Relaxed point defects in TlScSiS4 (P21)

Each is one defect in a periodic cell, named by the atoms that it adds and removes. Nearby atoms may have rearranged, and its site needn't be the most stable one. Unless it was free, the lattice is the bulk crystal's, which may come from another functional.

Hf in place of one Sc atom (HfS64Sc15Si16Tl16, charge +1), relaxed in r2SCAN:
112
Lattice="-12.327 -6.4851 0.0784 -9.6791 6.4851 -8.1315 2.6479 -12.9701 -8.2099" pbc="T T T"
S -11.063 -9.555 -14.865
S -17.203 -9.552 -14.82
S -7.962 -7.951 -13.965
S -14.13 -7.985 -13.912
S -7.742 -4.801 -13.775
S -13.955 -11.249 -13.738
Si -12.718 -9.528 -13.575
Si -6.564 -9.522 -13.645
Si -18.853 -9.528 -13.536
S -17.096 -12.426 -12.786
S -10.882 -12.361 -12.808
S -17.047 -5.887 -12.765
S -10.878 -5.872 -12.818
Sc -3.496 -9.756 -12.671
Sc -9.654 -3.275 -12.652
Sc -9.673 -9.807 -12.638
Sc -15.794 -9.723 -12.591
Hf -7.071 -6.535 -11.896
Sc -13.22 -13.012 -11.821
Sc -19.379 -6.53 -11.77
Sc -13.213 -6.507 -11.818
S -5.886 -9.069 -11.689
S -11.993 -15.593 -11.649
S -18.136 -9.139 -11.594
S -11.983 -9.122 -11.632
S -11.979 -2.647 -11.65
Si -10.155 -12.777 -10.864
Si -10.149 -6.291 -10.885
Si -3.996 -6.305 -10.922
Si -10.15 0.181 -10.866
Si -16.309 -6.285 -10.825
S -8.926 -14.498 -10.696
S -8.894 -8.01 -10.734
S -2.775 -8.018 -10.734
S -15.084 -1.527 -10.663
S -8.924 -1.548 -10.7
S -2.577 -11.227 -10.567
S -15.072 -8.005 -10.648
S -8.647 -4.806 -10.591
S -14.94 -11.238 -10.504
S -8.741 -11.237 -10.532
S -14.89 -4.748 -10.496
S -8.73 1.717 -10.532
S -5.716 -6.306 -9.703
S -11.821 -12.787 -9.587
S -5.654 -12.789 -9.623
S -11.775 -6.282 -9.58
S -11.811 0.172 -9.583
S -17.967 -6.311 -9.538
Tl -11.082 -16.215 -8.718
Tl -11.1 -9.772 -8.663
Tl -4.926 -9.779 -8.709
Tl -17.234 -3.244 -8.657
Tl -11.106 -3.196 -8.661
Tl -4.906 -3.175 -8.704
Tl -11.09 3.214 -8.725
Tl -8.264 -12.967 -7.594
Tl -2.105 -12.981 -7.649
Tl -8.305 -6.495 -7.557
Tl -2.088 -6.477 -7.617
Tl -20.567 -0.007 -7.598
Tl -14.448 0.003 -7.564
Tl -8.259 -0.001 -7.589
Tl -14.429 -6.477 -7.543
S -13.705 -9.543 -6.661
S -7.543 -9.544 -6.701
S -1.371 -9.539 -6.741
S -13.716 -3.051 -6.66
S -7.548 -3.055 -6.706
S -7.544 3.44 -6.697
S -10.617 -14.509 -5.755
S -10.62 -8.002 -5.752
S -4.452 -7.992 -5.795
S -10.626 -1.502 -5.755
S -4.456 -1.505 -5.798
S -16.796 -1.503 -5.71
S -10.427 -11.267 -5.582
S -4.263 -11.254 -5.631
S -10.433 -4.766 -5.588
S -4.266 -4.77 -5.633
S -10.439 1.73 -5.605
Si -3.036 -9.529 -5.461
S -16.607 -4.762 -5.54
Si -3.041 -3.046 -5.459
Si -9.202 -9.538 -5.415
Si -15.377 -3.039 -5.378
Si -9.206 -3.039 -5.421
S -1.202 -5.884 -4.675
S -13.535 -5.871 -4.602
S -7.369 -5.872 -4.64
S -7.384 0.65 -4.625
Sc -6.132 -9.762 -4.468
Sc -6.138 -3.28 -4.472
Sc -12.3 -9.775 -4.425
Sc -12.302 -3.278 -4.427
Sc -9.703 -6.525 -3.651
Sc -3.541 -6.519 -3.693
Sc -9.71 -0.037 -3.651
Sc -3.54 -0.032 -3.688
S -8.469 -9.124 -3.476
S -8.473 -2.621 -3.483
S -2.309 -2.634 -3.519
Si -12.802 -6.29 -2.664
Si -6.631 -6.287 -2.702
Si -6.64 0.206 -2.695
S -11.574 -8.016 -2.492
S -5.414 -1.52 -2.539
S -5.215 -4.747 -2.369
S -11.382 -4.754 -2.327
S -2.134 0.184 -1.456
S -8.291 -6.302 -1.418
Tl -7.552 -3.25 -0.531

Hf in place of one Sc atom (HfS64Sc15Si16Tl16, atomic moments summing to 0.6 μB), relaxed in r2SCAN:
112
Lattice="-12.327 -6.4851 0.0784 -9.6791 6.4851 -8.1315 2.6479 -12.9701 -8.2099" pbc="T T T"
Tl -17.95 -12.968 -15.74
S -11.061 -9.551 -14.87
S -17.212 -9.548 -14.839
S -14.123 -7.98 -13.921
S -7.983 -7.968 -13.926
S -13.949 -11.256 -13.753
S -7.773 -4.793 -13.757
Si -18.869 -9.537 -13.55
Si -12.719 -9.531 -13.586
Si -6.569 -9.531 -13.639
S -17.072 -12.375 -12.771
S -10.887 -12.368 -12.797
S -17.041 -5.879 -12.761
S -10.877 -5.878 -12.825
Sc -3.486 -9.758 -12.668
Sc -9.666 -9.779 -12.628
Sc -15.803 -9.73 -12.602
Sc -9.651 -3.292 -12.638
Hf -7.068 -6.532 -11.883
Sc -13.221 -13.008 -11.81
Sc -19.379 -6.534 -11.781
Sc -13.202 -6.505 -11.81
S -5.855 -9.079 -11.696
S -11.99 -2.636 -11.651
S -11.994 -15.606 -11.643
S -18.139 -9.118 -11.613
S -11.987 -9.112 -11.646
Si -10.154 -12.781 -10.857
Si -10.101 -6.291 -10.909
Si -4.003 -6.294 -10.91
Si -10.147 0.187 -10.861
Si -16.306 -6.285 -10.82
S -8.926 -14.505 -10.688
S -15.069 -8.005 -10.65
S -8.904 -8.035 -10.696
S -2.774 -8.017 -10.723
S -15.084 -1.527 -10.652
S -8.924 -1.544 -10.691
S -2.574 -11.229 -10.563
S -14.918 -11.233 -10.502
S -8.741 -11.238 -10.527
S -8.665 -4.772 -10.549
S -14.89 -4.743 -10.489
S -8.732 1.728 -10.53
S -5.694 -6.293 -9.654
S -11.815 -12.796 -9.573
S -5.652 -12.788 -9.612
S -11.757 -6.282 -9.599
S -11.808 0.178 -9.577
S -17.971 -6.309 -9.542
Tl -11.093 -16.225 -8.694
Tl -4.923 -9.765 -8.715
Tl -11.076 -9.735 -8.682
Tl -17.23 -3.262 -8.652
Tl -11.077 -3.256 -8.691
Tl -4.91 -3.22 -8.727
Tl -11.094 3.223 -8.709
Tl -8.264 -12.98 -7.58
Tl -2.105 -12.984 -7.623
Tl -14.405 -6.491 -7.562
Tl -8.298 -6.494 -7.584
Tl -2.092 -6.494 -7.609
Tl -8.275 -0.01 -7.587
Tl -14.43 0.001 -7.543
S -13.706 -9.544 -6.657
S -7.546 -9.547 -6.7
S -1.382 -9.54 -6.741
S -13.709 -3.057 -6.658
S -7.548 -3.058 -6.698
S -7.547 3.432 -6.696
S -10.62 -14.498 -5.759
S -4.463 -7.987 -5.791
S -4.456 -1.503 -5.789
S -10.623 -7.996 -5.746
S -16.786 -1.505 -5.704
S -10.627 -1.506 -5.747
S -10.431 -11.262 -5.586
S -4.266 -11.253 -5.629
S -10.433 -4.77 -5.584
S -4.266 -4.77 -5.624
S -10.447 1.718 -5.601
Si -3.043 -9.524 -5.46
S -16.598 -4.77 -5.545
Si -3.041 -3.043 -5.455
Si -9.205 -9.534 -5.415
Si -15.37 -3.045 -5.376
Si -9.207 -3.042 -5.414
S -1.204 -5.878 -4.667
S -13.534 -5.877 -4.594
S -7.367 -5.876 -4.632
S -7.38 0.634 -4.622
Sc -6.134 -9.762 -4.465
Sc -6.138 -3.278 -4.465
Sc -12.301 -9.77 -4.422
Sc -12.304 -3.278 -4.423
Sc -3.537 -6.523 -3.683
Sc -3.542 -0.031 -3.685
Sc -9.701 -6.522 -3.644
Sc -9.712 -0.032 -3.645
S -8.47 -9.119 -3.476
S -8.472 -2.627 -3.476
S -2.31 -2.631 -3.514
Si -12.8 -6.29 -2.654
Si -6.632 -6.286 -2.692
Si -6.641 0.205 -2.687
S -11.572 -8.016 -2.484
S -5.411 -1.522 -2.526
S -5.215 -4.747 -2.36
S -11.384 -4.752 -2.322
S -8.293 -6.3 -1.408
S -2.134 0.182 -1.449
Tl -7.549 -3.247 -0.516

Hf in place of one Sc atom (HfS32Sc7Si8Tl8, atomic moments summing to 0.6 μB), relaxed in HSE06:
56
Lattice="-3.5156 6.4851 -8.1707 -3.5156 -6.4851 -8.1707 -12.327 0 0.0784" pbc="T T T"
Tl -11.769 -0.065 -15.768
Tl -17.936 -0.048 -15.737
S -14.127 -1.506 -13.901
S -7.975 -1.496 -13.922
S -13.939 1.743 -13.719
S -7.767 1.717 -13.723
S -17.068 0.634 -12.78
S -10.895 0.643 -12.845
Hf -7.067 -0.042 -11.887
Sc -13.217 -0.005 -11.812
S -5.842 -2.561 -11.682
S -11.988 -2.599 -11.612
Si -10.112 0.2 -10.942
Si -16.344 0.209 -10.844
S -15.106 -1.499 -10.672
S -8.926 -1.536 -10.716
S -8.681 1.704 -10.553
S -14.927 1.742 -10.493
S -5.696 0.227 -9.661
S -11.779 0.226 -9.639
Tl -11.09 -3.308 -8.664
Tl -4.964 -3.305 -8.718
Tl -11.081 3.191 -8.662
Tl -4.946 3.194 -8.725
Tl -14.351 -0.05 -7.567
Tl -8.297 -0.03 -7.601
S -7.533 -3.021 -6.663
S -13.678 -3.037 -6.64
S -13.693 3.448 -6.62
S -7.537 3.442 -6.649
S -4.444 -1.526 -5.801
S -10.612 -1.501 -5.736
S -4.275 1.729 -5.598
S -10.431 1.74 -5.531
Si -9.191 -3.028 -5.385
Si -3.015 -3.041 -5.441
Si -3.043 3.444 -5.442
Si -9.196 3.454 -5.371
S -7.379 0.631 -4.644
S -13.544 0.663 -4.595
Sc -6.132 -3.28 -4.451
Sc -12.286 -3.245 -4.416
Sc -12.297 3.231 -4.398
Sc -6.144 3.198 -4.431
Sc -3.549 -0.039 -3.713
Sc -9.709 -0.021 -3.648
S -8.47 -2.611 -3.451
S -2.291 -2.599 -3.509
Si -12.814 0.216 -2.668
Si -6.644 0.188 -2.718
S -5.415 -1.528 -2.558
S -11.582 -1.498 -2.51
S -5.227 1.713 -2.363
S -11.402 1.743 -2.303
S -2.157 0.194 -1.482
S -8.303 0.191 -1.436

Hf in place of one Sc atom (HfS32Sc7Si8Tl8, charge -1), relaxed in HSE06:
56
Lattice="-3.5156 6.4851 -8.1707 -3.5156 -6.4851 -8.1707 -12.327 0 0.0784" pbc="T T T"
Tl -11.777 -0.086 -15.785
Tl -17.925 -0.061 -15.692
S -14.113 -1.505 -13.908
S -7.975 -1.485 -13.886
S -13.933 1.737 -13.728
S -7.79 1.695 -13.695
S -10.916 0.627 -12.857
S -17.076 0.593 -12.76
Hf -7.077 -0.036 -11.898
Sc -13.217 -0.013 -11.813
S -5.834 -2.584 -11.69
S -11.977 -2.608 -11.615
Si -10.099 0.19 -10.969
Si -16.327 0.188 -10.832
S -15.08 -1.517 -10.668
S -8.921 -1.538 -10.699
S -8.693 1.703 -10.553
S -14.919 1.738 -10.499
S -5.7 0.204 -9.673
S -11.767 0.223 -9.646
Tl -11.06 -3.303 -8.659
Tl -4.958 -3.341 -8.716
Tl -11.054 3.163 -8.653
Tl -4.923 3.171 -8.719
Tl -8.301 -0.06 -7.614
Tl -14.301 -0.087 -7.522
S -7.53 -3.021 -6.66
S -13.664 -3.079 -6.647
S -13.685 3.428 -6.632
S -7.527 3.447 -6.648
S -4.439 -1.532 -5.787
S -10.601 -1.501 -5.742
S -4.3 1.717 -5.598
S -10.42 1.737 -5.539
Si -3.045 3.427 -5.453
Si -3.014 -3.062 -5.449
Si -9.19 -3.034 -5.381
Si -9.189 3.451 -5.371
S -7.392 0.616 -4.657
S -13.539 0.649 -4.585
Sc -12.28 -3.255 -4.413
Sc -6.121 -3.286 -4.442
Sc -12.294 3.227 -4.394
Sc -6.126 3.202 -4.428
Sc -3.554 -0.045 -3.734
Sc -9.708 -0.025 -3.647
S -2.277 -2.625 -3.517
S -8.466 -2.619 -3.45
Si -12.807 0.204 -2.659
Si -6.636 0.182 -2.738
S -11.567 -1.51 -2.511
S -5.419 -1.534 -2.541
S -5.241 1.717 -2.368
S -11.395 1.739 -2.305
S -2.146 0.182 -1.47
S -8.297 0.198 -1.446
